Relaxed structures from a DFT study of P on Si's site next to interstitial O in SiC (P63mc)

They can include metastable forms and reference structures, such as a clean host or a free molecule. Learned potentials proposed many of the starting structures, and made any amorphous part.

A periodic cell (C80OPSi79, charge +1), relaxed in HSE06:
161
Lattice="-6.1457 10.6446 0 7.6821 -2.6612 -10.0564 -12.2914 -5.3223 0" pbc="T T T"
Si 4.611 -2.657 -10.05
Si -3.074 -0.012 -10.055
Si -9.209 0.001 -10.044
Si -10.75 2.665 -10.048
Si -4.613 2.66 -10.05
Si -1.535 2.654 -10.044
Si 1.542 2.661 -10.047
Si -3.078 5.326 -10.04
Si 0.005 5.322 -10.045
C -1.461 -2.622 -8.362
C -4.627 -2.661 -8.266
C -6.142 -5.316 -8.167
C -3.077 -5.34 -8.245
C -7.671 -2.662 -8.167
C 1.54 -2.655 -8.173
C 4.611 -2.657 -8.167
C -9.213 0 -8.164
C -6.136 -0.01 -8.163
C -3.076 -0.018 -8.16
C 0.007 -0.002 -8.172
C 3.077 0.002 -8.174
C -10.752 2.671 -8.165
C -7.682 2.667 -8.169
C -4.611 2.659 -8.168
C -1.541 2.654 -8.163
C 1.541 2.66 -8.165
C -6.153 5.328 -8.171
C -3.079 5.324 -8.163
C -0.003 5.323 -8.164
Si -3.028 -3.526 -7.971
Si -4.605 -6.2 -7.55
Si -6.126 -3.543 -7.567
Si -0.012 -3.533 -7.566
Si -4.603 -0.921 -7.562
Si -1.525 -0.91 -7.564
Si -7.691 4.45 -7.551
Si -7.681 -0.888 -7.544
Si 1.541 -0.885 -7.541
Si 4.61 -0.883 -7.545
Si -9.218 1.777 -7.544
Si -6.146 1.772 -7.545
Si -3.078 1.763 -7.541
Si 0.001 1.769 -7.543
Si 3.077 1.773 -7.546
Si -4.617 4.436 -7.54
Si -1.542 4.432 -7.54
Si 1.536 4.435 -7.543
Si -3.076 7.101 -7.54
Si 0 7.099 -7.542
O -2.669 -3.217 -6.439
C -7.675 -6.194 -5.654
C -9.209 -3.55 -5.655
C -10.76 -0.888 -5.656
C -7.686 -0.887 -5.654
C -3.09 1.75 -5.651
C -12.299 1.772 -5.653
C -9.222 1.777 -5.656
C -6.146 1.765 -5.653
C -0.003 1.768 -5.654
C -10.757 4.435 -5.651
C -4.626 4.435 -5.651
C -1.551 4.426 -5.653
C -7.711 4.464 -5.651
C -6.101 -3.511 -5.624
C -4.611 -0.978 -5.623
C -1.531 -0.906 -5.644
C 1.54 -0.885 -5.649
C -6.177 7.111 -5.645
C -3.082 7.102 -5.65
C -3.175 -3.537 -5.192
Si -6.139 -5.332 -5.017
Si -7.698 -2.647 -5.025
Si -9.227 0.004 -5.039
Si -6.161 -0.007 -5.027
Si -3.055 -0.02 -5.019
Si 0.004 -0.003 -5.025
Si 3.074 0 -5.029
Si -1.545 2.649 -5.035
Si -10.762 2.653 -5.035
Si -7.691 2.669 -5.037
Si -4.614 2.66 -5.028
Si 1.534 2.659 -5.041
Si -6.158 5.335 -5.027
Si -3.084 5.322 -5.034
Si -0.011 5.317 -5.041
Si -4.619 7.988 -5.022
Si -1.54 7.989 -5.033
P -4.683 -2.644 -4.906
Si -1.515 -2.635 -4.906
Si -9.25 5.255 -4.912
C -10.758 -2.665 -3.16
C -12.3 -0.003 -3.16
C -9.215 0.004 -3.159
C -6.138 -0.003 -3.154
C -13.827 2.666 -3.151
C -10.755 2.664 -3.151
C -7.682 2.674 -3.157
C -1.545 2.653 -3.153
C -3.081 5.32 -3.151
C -9.213 -5.324 -3.147
C -7.683 -2.663 -3.149
C -4.647 -2.65 -3.118
C -3.07 -0.008 -3.139
C 0.003 -0.002 -3.14
C -4.612 2.66 -3.145
C -12.292 5.321 -3.137
C -9.223 5.296 -3.06
C -6.15 5.328 -3.139
C -4.604 7.987 -3.133
C -7.639 8.004 -3.044
Si -7.667 0.903 -2.551
Si -10.752 -4.441 -2.53
Si -7.687 -4.437 -2.511
Si -12.298 -1.78 -2.542
Si -9.224 -1.777 -2.542
Si -6.183 -1.755 -2.482
Si -3.052 -1.764 -2.484
Si -13.839 0.89 -2.538
Si -10.762 0.889 -2.545
Si -4.605 0.889 -2.513
Si -1.529 0.886 -2.511
Si -15.359 3.548 -2.512
Si -12.292 3.54 -2.512
Si -9.219 3.523 -2.479
Si -3.074 3.548 -2.519
Si -6.144 3.553 -2.514
Si -10.765 6.185 -2.478
Si -7.671 6.209 -2.473
Si -4.609 6.212 -2.51
Si -6.116 8.885 -2.465
C -12.295 -1.78 -0.656
C -9.214 -1.777 -0.664
C -13.844 0.897 -0.655
C -10.755 0.889 -0.665
C -7.639 0.911 -0.686
C -10.751 -4.452 -0.646
C -6.15 -1.769 -0.61
C -4.601 0.888 -0.625
C -1.533 0.885 -0.619
C -15.357 3.549 -0.618
C -12.287 3.547 -0.62
C -9.218 3.533 -0.599
C -3.07 3.549 -0.626
C -6.141 3.554 -0.624
C -13.825 6.211 -0.622
C -10.758 6.215 -0.605
C -7.679 6.205 -0.595
C -4.608 6.212 -0.617
C -9.225 8.869 -0.607
C -6.131 8.877 -0.587
Si -10.755 -2.685 -0.073
Si -12.314 0.009 -0.087
Si -9.168 0.027 -0.129
Si -7.689 -2.659 -0.002
Si -6.139 0.011 -0.003
Si -13.824 2.66 -0.003
Si -7.67 2.661 -0.002
Si -4.607 2.663 -0.003
Si -1.536 2.662 -0.009
Si -15.361 5.322 -0.001
Si -3.073 5.323 -0.007

A periodic cell (C80OPSi79, charge -1), relaxed in HSE06:
161
Lattice="-6.1457 10.6446 0 7.6821 -2.6612 -10.0564 -12.2914 -5.3223 0" pbc="T T T"
Si 7.663 -2.66 -10.054
Si -4.608 2.677 -10.051
Si -1.534 2.676 -10.05
Si 1.618 -2.692 -10.013
Si 4.527 -2.694 -10.01
P -3.072 5.427 -10.01
O 3.072 -3.565 -9.406
C -6.136 -5.302 -8.169
C -3.073 -5.323 -8.171
C -7.685 -2.658 -8.173
C -4.613 -2.655 -8.174
C -1.557 -2.663 -8.172
C -9.22 0.001 -8.172
C -6.15 -0.005 -8.174
C -3.074 0 -8.173
C -0.007 0.014 -8.171
C 3.073 0.002 -8.169
C -4.622 2.64 -8.17
C -1.526 2.647 -8.169
C -10.736 2.661 -8.166
C -7.68 2.658 -8.17
C 1.537 2.664 -8.171
C -6.146 5.321 -8.174
C -0.002 5.325 -8.169
C 1.441 -2.6 -8.088
C 4.704 -2.599 -8.083
C -3.074 5.205 -8.146
Si -3.074 7.112 -7.624
Si -4.611 -6.208 -7.541
Si -6.145 -3.541 -7.548
Si -3.082 -3.547 -7.547
Si -0.021 -3.537 -7.527
Si -7.686 -0.889 -7.546
Si -4.61 -0.885 -7.547
Si -1.535 -0.888 -7.546
Si 1.518 -0.868 -7.52
Si 4.628 -0.864 -7.517
Si -9.214 1.775 -7.541
Si -6.152 1.764 -7.544
Si -3.072 1.771 -7.545
Si 0.001 1.771 -7.543
Si 3.07 1.77 -7.546
Si -7.682 4.435 -7.542
Si -4.625 4.404 -7.535
Si -1.524 4.405 -7.529
Si 1.534 4.437 -7.541
Si 0.021 7.11 -7.519
C -9.225 -3.546 -5.656
C -6.148 -3.545 -5.656
C -3.076 -3.549 -5.656
C -7.684 -0.886 -5.656
C -4.61 -0.885 -5.657
C -1.535 -0.888 -5.655
C -6.147 1.774 -5.654
C -3.073 1.775 -5.655
C -4.613 4.439 -5.654
C -3.072 7.096 -5.666
C -7.683 -6.191 -5.626
C -10.755 -0.887 -5.649
C 1.536 -0.872 -5.63
C -12.28 1.768 -5.63
C -9.217 1.774 -5.648
C -0.004 1.776 -5.649
C -10.758 4.436 -5.646
C -7.686 4.434 -5.648
C -1.534 4.434 -5.643
C -6.153 7.087 -5.643
Si -9.221 -5.315 -5.017
Si -6.145 -5.315 -5.019
Si -7.691 -2.663 -5.042
Si -4.611 -2.661 -5.041
Si -1.532 -2.665 -5.038
Si -12.289 0 -5.02
Si -9.218 0 -5.027
Si -6.147 0 -5.03
Si -3.071 0 -5.031
Si -0.001 0.003 -5.021
Si -10.753 2.661 -5.021
Si -7.681 2.66 -5.024
Si -4.609 2.669 -5.04
Si -1.538 2.661 -5.023
Si 1.533 2.661 -5.029
Si -9.222 5.324 -5.026
Si -6.148 5.322 -5.026
Si -3.073 5.338 -5.039
Si -4.602 7.98 -5.044
Si -1.543 7.982 -5.04
C -7.696 -2.669 -3.166
C -4.61 -2.663 -3.163
C -4.609 2.676 -3.172
C -7.673 7.978 -3.164
C -9.223 -5.321 -3.134
C -10.76 -2.664 -3.142
C -12.29 -0.003 -3.136
C -9.218 -0.001 -3.143
C -6.147 -0.005 -3.15
C -3.074 -0.005 -3.15
C -0.007 0.001 -3.137
C -13.825 2.665 -3.144
C -10.751 2.663 -3.137
C -7.681 2.659 -3.14
C -1.54 2.657 -3.139
C -12.285 5.33 -3.13
C -9.221 5.326 -3.135
C -6.144 5.321 -3.142
C -3.071 5.325 -3.147
C -4.609 7.983 -3.147
Si -10.761 -4.438 -2.508
Si -7.687 -4.437 -2.512
Si -12.296 -1.778 -2.509
Si -9.221 -1.777 -2.519
Si -6.156 -1.792 -2.548
Si -3.063 -1.791 -2.546
Si -13.827 0.891 -2.516
Si -10.752 0.886 -2.51
Si -7.676 0.882 -2.498
Si -4.609 0.909 -2.532
Si -1.545 0.881 -2.495
Si -15.365 3.546 -2.516
Si -9.215 3.549 -2.508
Si -6.141 3.548 -2.514
Si -12.289 3.551 -2.513
Si -3.074 3.552 -2.517
Si -10.752 6.227 -2.5
Si -7.676 6.209 -2.515
Si -4.607 6.21 -2.517
Si -6.144 8.869 -2.52
C -6.183 -1.862 -0.683
C -4.607 0.99 -0.696
C -9.183 8.784 -0.682
C -10.761 -4.44 -0.618
C -12.294 -1.778 -0.62
C -9.22 -1.778 -0.627
C -13.821 0.896 -0.624
C -10.751 0.886 -0.621
C -7.667 0.874 -0.616
C -1.556 0.871 -0.613
C -15.367 3.542 -0.623
C -12.282 3.561 -0.622
C -9.22 3.558 -0.62
C -6.148 3.559 -0.624
C -3.064 3.567 -0.624
C -13.842 6.19 -0.621
C -7.67 6.196 -0.623
C -4.607 6.21 -0.623
C -10.753 6.286 -0.591
C -6.146 8.868 -0.625
Si -10.759 -2.664 -0.001
Si -7.702 -2.688 -0.007
Si -15.358 0.008 -0.003
Si -12.29 -0.001 -0.003
Si -9.203 0.001 -0.001
Si -1.546 2.647 0
Si -13.823 2.668 -0.003
Si -10.751 2.662 -0.002
Si -7.674 2.65 -0.001
Si -4.606 2.684 -0.011
Si -15.374 5.312 0.001
Si -6.143 5.317 0
Si -7.665 7.96 -0.005
Si -4.611 7.981 -0.002

A periodic cell (C80OPSi79, charge +1), relaxed in DD-r2SCAN (15.1% exact exchange):
161
Lattice="-6.1389 10.6329 0 7.6736 -2.6582 -10.0476 -12.2778 -5.3164 0" pbc="T T T"
Si 4.605 -2.654 -10.039
Si -9.2 0.001 -10.034
Si -3.072 -0.012 -10.045
Si -10.739 2.662 -10.037
Si -7.671 2.658 -10.046
Si -4.609 2.657 -10.038
Si -1.534 2.652 -10.032
Si 1.54 2.658 -10.036
Si -3.075 5.32 -10.029
Si 0.004 5.317 -10.033
C -1.46 -2.619 -8.351
C -4.62 -2.659 -8.253
C -6.135 -5.31 -8.158
C -3.074 -5.331 -8.234
C -7.662 -2.659 -8.158
C 1.539 -2.652 -8.165
C 4.605 -2.654 -8.158
C -9.204 0 -8.155
C -6.13 -0.01 -8.154
C -3.073 -0.018 -8.152
C 0.007 -0.001 -8.163
C 3.073 0.002 -8.164
C -10.741 2.668 -8.156
C -7.674 2.665 -8.159
C -4.606 2.656 -8.159
C -1.54 2.652 -8.154
C 1.539 2.658 -8.156
C -6.147 5.322 -8.162
C -3.076 5.318 -8.154
C -0.003 5.318 -8.155
Si -3.024 -3.521 -7.954
Si -6.119 -3.539 -7.558
Si -0.011 -3.529 -7.558
Si -4.598 -0.92 -7.553
Si -1.524 -0.907 -7.556
Si -4.601 -6.192 -7.541
Si -7.674 -0.886 -7.535
Si 1.539 -0.884 -7.532
Si 4.604 -0.882 -7.536
Si -9.209 1.775 -7.535
Si -6.14 1.77 -7.536
Si -3.075 1.762 -7.532
Si 0.001 1.768 -7.534
Si 3.074 1.771 -7.537
Si -7.683 4.446 -7.541
Si -4.613 4.432 -7.531
Si -1.541 4.427 -7.531
Si 1.534 4.431 -7.534
Si -3.073 7.093 -7.531
Si -0.001 7.092 -7.533
O -2.662 -3.216 -6.428
C -7.668 -6.188 -5.647
C -9.2 -3.546 -5.648
C -6.097 -3.508 -5.616
C -4.606 -0.976 -5.616
C -10.749 -0.887 -5.648
C -7.679 -0.886 -5.647
C -1.53 -0.904 -5.638
C 1.537 -0.884 -5.642
C -3.087 1.748 -5.644
C -12.286 1.77 -5.646
C -9.213 1.775 -5.648
C -6.14 1.763 -5.646
C -0.004 1.766 -5.647
C -10.746 4.429 -5.643
C -4.621 4.43 -5.644
C -1.55 4.422 -5.646
C -7.704 4.459 -5.643
C -6.17 7.103 -5.639
C -3.079 7.094 -5.643
C -3.176 -3.536 -5.18
Si -6.134 -5.327 -5.01
Si -7.691 -2.644 -5.017
Si -9.217 0.004 -5.032
Si -6.156 -0.006 -5.019
Si -3.051 -0.02 -5.012
Si 0.003 -0.003 -5.019
Si 3.07 0 -5.022
Si -10.751 2.65 -5.028
Si -1.544 2.647 -5.028
Si -7.683 2.666 -5.029
Si -4.61 2.657 -5.021
Si 1.531 2.657 -5.034
Si -6.152 5.33 -5.02
Si -3.081 5.316 -5.026
Si -0.012 5.311 -5.033
Si -4.614 7.979 -5.016
Si -1.539 7.979 -5.026
P -4.68 -2.642 -4.899
Si -1.517 -2.634 -4.907
Si -9.242 5.248 -4.905
C -10.747 -2.662 -3.155
C -12.287 -0.002 -3.155
C -9.205 0.004 -3.154
C -7.674 2.67 -3.151
C -9.204 -5.318 -3.142
C -7.676 -2.659 -3.144
C -4.644 -2.647 -3.112
C -6.133 -0.003 -3.149
C -3.068 -0.008 -3.135
C 0.003 -0.002 -3.135
C -13.813 2.663 -3.146
C -10.745 2.661 -3.146
C -4.607 2.657 -3.14
C -1.543 2.651 -3.148
C -12.279 5.315 -3.132
C -9.214 5.289 -3.055
C -6.144 5.322 -3.135
C -3.079 5.315 -3.146
C -4.6 7.978 -3.129
C -7.632 7.994 -3.044
Si -10.741 -4.436 -2.525
Si -7.679 -4.432 -2.506
Si -12.285 -1.778 -2.537
Si -9.215 -1.774 -2.537
Si -6.177 -1.753 -2.478
Si -3.048 -1.762 -2.479
Si -13.824 0.889 -2.533
Si -10.75 0.888 -2.54
Si -7.66 0.902 -2.545
Si -4.601 0.889 -2.509
Si -1.528 0.885 -2.507
Si -15.343 3.544 -2.507
Si -12.279 3.536 -2.507
Si -9.21 3.52 -2.474
Si -6.138 3.549 -2.51
Si -3.071 3.544 -2.514
Si -10.755 6.178 -2.473
Si -7.663 6.203 -2.47
Si -4.605 6.205 -2.506
Si -6.111 8.874 -2.462
C -12.282 -1.777 -0.653
C -9.204 -1.775 -0.661
C -13.828 0.896 -0.651
C -10.743 0.888 -0.662
C -7.632 0.91 -0.682
C -10.739 -4.446 -0.642
C -6.144 -1.767 -0.608
C -4.596 0.887 -0.622
C -1.532 0.885 -0.616
C -15.341 3.546 -0.615
C -12.274 3.543 -0.618
C -9.208 3.53 -0.596
C -3.067 3.545 -0.623
C -6.134 3.55 -0.621
C -13.811 6.204 -0.619
C -10.746 6.208 -0.603
C -7.672 6.199 -0.593
C -4.603 6.205 -0.614
C -9.215 8.86 -0.605
C -6.126 8.868 -0.586
Si -10.743 -2.681 -0.069
Si -12.3 0.009 -0.083
Si -9.159 0.028 -0.124
Si -7.681 -2.656 0
Si -6.132 0.011 -0.002
Si -13.81 2.658 -0.001
Si -7.662 2.658 0
Si -4.602 2.661 -0.001
Si -1.535 2.66 -0.007
Si -3.07 5.317 -0.004

A periodic cell (C80OPSi79, charge -1), relaxed in DD-r2SCAN (15.1% exact exchange):
161
Lattice="-6.1389 10.6329 0 7.6736 -2.6582 -10.0476 -12.2778 -5.3164 0" pbc="T T T"
Si 1.618 -2.69 -10.002
Si 4.519 -2.691 -9.999
Si 7.654 -2.657 -10.045
Si -7.684 2.648 -10.046
Si -4.604 2.673 -10.042
Si -1.532 2.672 -10.041
P -3.069 5.421 -10.001
O 3.069 -3.559 -9.396
C -6.13 -5.297 -8.161
C -3.07 -5.317 -8.164
C -7.676 -2.655 -8.165
C -4.608 -2.652 -8.167
C -1.555 -2.661 -8.164
C -9.21 0.001 -8.164
C -6.143 -0.005 -8.167
C -3.071 0 -8.166
C -0.007 0.014 -8.163
C 3.07 0.001 -8.162
C -4.617 2.637 -8.162
C -1.525 2.644 -8.162
C -10.724 2.657 -8.159
C -7.672 2.655 -8.163
C 1.535 2.66 -8.163
C -6.139 5.315 -8.167
C -0.003 5.318 -8.162
C 1.438 -2.596 -8.08
C 4.7 -2.595 -8.075
C -3.07 5.198 -8.137
Si -3.07 7.105 -7.62
Si -4.606 -6.201 -7.534
Si -6.138 -3.537 -7.54
Si -3.078 -3.544 -7.54
Si -0.021 -3.533 -7.52
Si -7.678 -0.888 -7.538
Si -4.605 -0.884 -7.539
Si -1.534 -0.887 -7.539
Si 1.516 -0.867 -7.513
Si 4.623 -0.864 -7.51
Si -9.204 1.773 -7.534
Si -6.145 1.761 -7.536
Si -3.068 1.769 -7.537
Si 0 1.768 -7.536
Si 3.066 1.768 -7.539
Si -7.674 4.43 -7.535
Si -4.62 4.399 -7.528
Si -1.522 4.4 -7.522
Si 1.532 4.431 -7.534
Si 0.02 7.103 -7.512
C -9.215 -3.542 -5.651
C -6.142 -3.541 -5.651
C -3.073 -3.546 -5.651
C -7.676 -0.885 -5.65
C -4.605 -0.884 -5.652
C -3.069 7.088 -5.661
C -7.675 -6.185 -5.621
C -10.743 -0.886 -5.643
C -1.534 -0.887 -5.649
C 1.534 -0.872 -5.625
C -12.267 1.766 -5.625
C -9.207 1.772 -5.642
C -6.141 1.771 -5.648
C -3.07 1.773 -5.649
C -0.004 1.773 -5.644
C -10.746 4.431 -5.641
C -7.678 4.429 -5.643
C -4.608 4.434 -5.649
C -1.533 4.429 -5.638
C -6.147 7.079 -5.637
Si -9.211 -5.31 -5.013
Si -6.139 -5.31 -5.015
Si -7.682 -2.66 -5.037
Si -4.606 -2.658 -5.036
Si -1.531 -2.663 -5.033
Si -12.275 -0.001 -5.015
Si -9.208 0 -5.022
Si -6.141 0 -5.025
Si -3.067 0 -5.026
Si -0.001 0.002 -5.016
Si -10.741 2.657 -5.016
Si -7.673 2.656 -5.02
Si -4.604 2.666 -5.034
Si -1.537 2.657 -5.018
Si 1.532 2.658 -5.024
Si -9.212 5.318 -5.021
Si -6.141 5.316 -5.021
Si -3.07 5.332 -5.034
Si -4.597 7.97 -5.039
Si -1.542 7.973 -5.035
C -7.687 -2.667 -3.163
C -4.605 -2.66 -3.159
C -4.604 2.673 -3.169
C -7.665 7.968 -3.161
C -9.213 -5.315 -3.131
C -10.748 -2.661 -3.14
C -12.277 -0.003 -3.133
C -9.208 -0.002 -3.14
C -6.14 -0.005 -3.147
C -3.071 -0.005 -3.147
C -0.007 0 -3.134
C -13.81 2.662 -3.14
C -10.739 2.659 -3.134
C -7.672 2.656 -3.137
C -1.538 2.654 -3.136
C -12.272 5.323 -3.128
C -9.21 5.32 -3.132
C -6.138 5.315 -3.14
C -3.068 5.319 -3.144
C -4.604 7.974 -3.144
Si -10.749 -4.433 -2.505
Si -7.678 -4.433 -2.51
Si -12.282 -1.777 -2.506
Si -9.211 -1.775 -2.516
Si -6.15 -1.791 -2.545
Si -3.06 -1.789 -2.543
Si -13.812 0.889 -2.513
Si -10.74 0.884 -2.507
Si -7.668 0.88 -2.495
Si -4.604 0.908 -2.529
Si -1.544 0.88 -2.492
Si -15.348 3.541 -2.513
Si -12.275 3.547 -2.51
Si -9.205 3.545 -2.505
Si -6.135 3.544 -2.512
Si -3.071 3.548 -2.514
Si -10.741 6.219 -2.498
Si -7.668 6.202 -2.512
Si -4.602 6.203 -2.514
Si -6.138 8.859 -2.517
C -6.177 -1.859 -0.683
C -4.602 0.989 -0.695
C -9.171 8.775 -0.681
C -10.749 -4.435 -0.617
C -12.281 -1.776 -0.619
C -9.21 -1.777 -0.626
C -13.806 0.895 -0.623
C -10.739 0.885 -0.62
C -7.659 0.872 -0.615
C -1.554 0.87 -0.612
C -15.35 3.538 -0.622
C -12.269 3.556 -0.621
C -9.21 3.553 -0.619
C -6.141 3.555 -0.623
C -3.061 3.563 -0.624
C -13.827 6.183 -0.62
C -7.661 6.189 -0.622
C -4.602 6.203 -0.622
C -10.741 6.274 -0.592
C -6.14 8.858 -0.624
Si -10.747 -2.661 0
Si -7.694 -2.685 -0.007
Si -15.341 0.007 -0.002
Si -12.276 -0.001 -0.002
Si -9.193 0.001 -0.001
Si -7.666 2.647 0
Si -1.544 2.644 0
Si -13.809 2.664 -0.002
Si -10.739 2.659 -0.001
Si -4.602 2.681 -0.011
Si -6.136 5.311 0
Si -7.657 7.95 -0.004
Si -4.606 7.972 -0.001

A periodic cell (C80OPSi79, charge +1), relaxed in r2SCAN:
161
Lattice="-6.1558 10.6621 0 7.6947 -2.6655 -10.0771 -12.3115 -5.3311 0" pbc="T T T"
Si 4.618 -2.661 -10.068
Si -9.225 0.001 -10.063
Si -3.08 -0.012 -10.074
Si -10.768 2.669 -10.066
Si -7.692 2.665 -10.076
Si -4.621 2.664 -10.068
Si -1.538 2.659 -10.061
Si 1.544 2.665 -10.065
Si -3.084 5.335 -10.058
Si 0.004 5.331 -10.062
C -1.465 -2.626 -8.376
C -3.083 -5.347 -8.259
C -4.634 -2.666 -8.278
C -6.152 -5.325 -8.183
C -7.684 -2.666 -8.182
C 1.543 -2.659 -8.189
C 4.618 -2.661 -8.183
C -9.229 0 -8.179
C -6.147 -0.01 -8.179
C -3.081 -0.018 -8.176
C 0.007 -0.001 -8.187
C 3.082 0.002 -8.188
C -10.77 2.675 -8.18
C -7.695 2.672 -8.184
C -4.619 2.663 -8.183
C -1.544 2.659 -8.178
C 1.543 2.665 -8.18
C -6.164 5.337 -8.187
C -3.084 5.333 -8.178
C -0.003 5.332 -8.179
Si -3.034 -3.532 -7.98
Si -4.614 -6.209 -7.563
Si -6.136 -3.549 -7.581
Si -0.011 -3.539 -7.58
Si -7.695 -0.889 -7.557
Si -4.611 -0.922 -7.576
Si -1.528 -0.909 -7.578
Si 1.543 -0.886 -7.554
Si 4.617 -0.884 -7.558
Si -9.234 1.78 -7.557
Si -6.157 1.775 -7.558
Si -3.084 1.767 -7.554
Si 0.001 1.773 -7.556
Si 3.082 1.776 -7.559
Si -4.626 4.444 -7.553
Si -1.545 4.44 -7.553
Si 1.538 4.443 -7.556
Si -7.705 4.458 -7.564
Si -3.081 7.113 -7.554
Si -0.001 7.111 -7.555
O -2.667 -3.225 -6.448
C -7.689 -6.205 -5.664
C -9.226 -3.556 -5.665
C -10.778 -0.889 -5.665
C -7.7 -0.888 -5.664
C -1.534 -0.906 -5.654
C 1.541 -0.886 -5.659
C -12.32 1.775 -5.663
C -9.238 1.78 -5.665
C -6.157 1.768 -5.663
C -3.096 1.753 -5.661
C -0.004 1.771 -5.663
C -10.776 4.441 -5.66
C -4.634 4.443 -5.66
C -1.554 4.434 -5.663
C -7.725 4.472 -5.66
C -6.186 7.122 -5.655
C -3.088 7.113 -5.66
C -6.116 -3.519 -5.634
C -4.619 -0.977 -5.633
C -3.184 -3.547 -5.193
Si -9.233 -5.331 -5.037
Si -6.151 -5.342 -5.025
Si -7.713 -2.651 -5.032
Si -9.243 0.004 -5.047
Si -6.173 -0.006 -5.034
Si -3.059 -0.02 -5.026
Si 0.003 -0.003 -5.033
Si -10.781 2.657 -5.042
Si -7.704 2.673 -5.043
Si -4.623 2.664 -5.036
Si -1.548 2.654 -5.043
Si 1.535 2.664 -5.048
Si -6.169 5.345 -5.034
Si -3.09 5.331 -5.041
Si -0.012 5.326 -5.048
Si -4.626 8.001 -5.03
Si -1.543 8.001 -5.041
P -4.693 -2.649 -4.913
Si -1.52 -2.64 -4.919
Si -9.268 5.262 -4.919
C -9.23 -5.332 -3.152
C -10.776 -2.669 -3.165
C -7.697 -2.667 -3.153
C -12.321 -0.003 -3.165
C -9.231 0.004 -3.164
C -6.15 -0.003 -3.158
C -13.851 2.67 -3.155
C -10.774 2.668 -3.155
C -7.696 2.678 -3.161
C -1.548 2.658 -3.157
C -3.087 5.329 -3.155
C -4.656 -2.655 -3.12
C -3.076 -0.008 -3.144
C 0.003 -0.002 -3.144
C -4.62 2.664 -3.149
C -12.313 5.33 -3.142
C -9.239 5.303 -3.064
C -6.161 5.337 -3.144
C -7.653 8.017 -3.052
C -4.613 8 -3.138
Si -7.681 0.904 -2.552
Si -10.77 -4.448 -2.532
Si -7.7 -4.444 -2.514
Si -12.319 -1.783 -2.545
Si -9.241 -1.779 -2.544
Si -6.194 -1.758 -2.485
Si -3.056 -1.766 -2.486
Si -13.862 0.891 -2.54
Si -10.78 0.89 -2.548
Si -4.613 0.891 -2.516
Si -1.532 0.888 -2.514
Si -12.313 3.546 -2.515
Si -9.235 3.529 -2.481
Si -15.385 3.554 -2.515
Si -6.155 3.559 -2.517
Si -3.08 3.554 -2.522
Si -10.784 6.194 -2.48
Si -7.684 6.22 -2.476
Si -4.617 6.222 -2.513
Si -6.127 8.898 -2.469
C -12.316 -1.782 -0.655
C -9.23 -1.78 -0.663
C -13.866 0.898 -0.653
C -10.773 0.891 -0.664
C -7.654 0.912 -0.684
C -10.769 -4.458 -0.645
C -6.161 -1.772 -0.609
C -4.609 0.89 -0.624
C -1.536 0.887 -0.618
C -9.233 3.54 -0.598
C -15.383 3.556 -0.617
C -12.308 3.553 -0.62
C -6.151 3.56 -0.623
C -3.076 3.555 -0.625
C -13.849 6.221 -0.621
C -10.776 6.225 -0.605
C -7.693 6.216 -0.594
C -4.616 6.222 -0.616
C -9.241 8.884 -0.606
C -6.142 8.892 -0.587
Si -10.773 -2.689 -0.07
Si -12.334 0.009 -0.083
Si -9.184 0.028 -0.124
Si -7.703 -2.664 0
Si -6.149 0.011 -0.001
Si -13.848 2.665 -0.001
Si -7.683 2.666 0.001
Si -4.615 2.668 -0.001
Si -1.539 2.667 -0.007
Si -3.079 5.332 -0.004
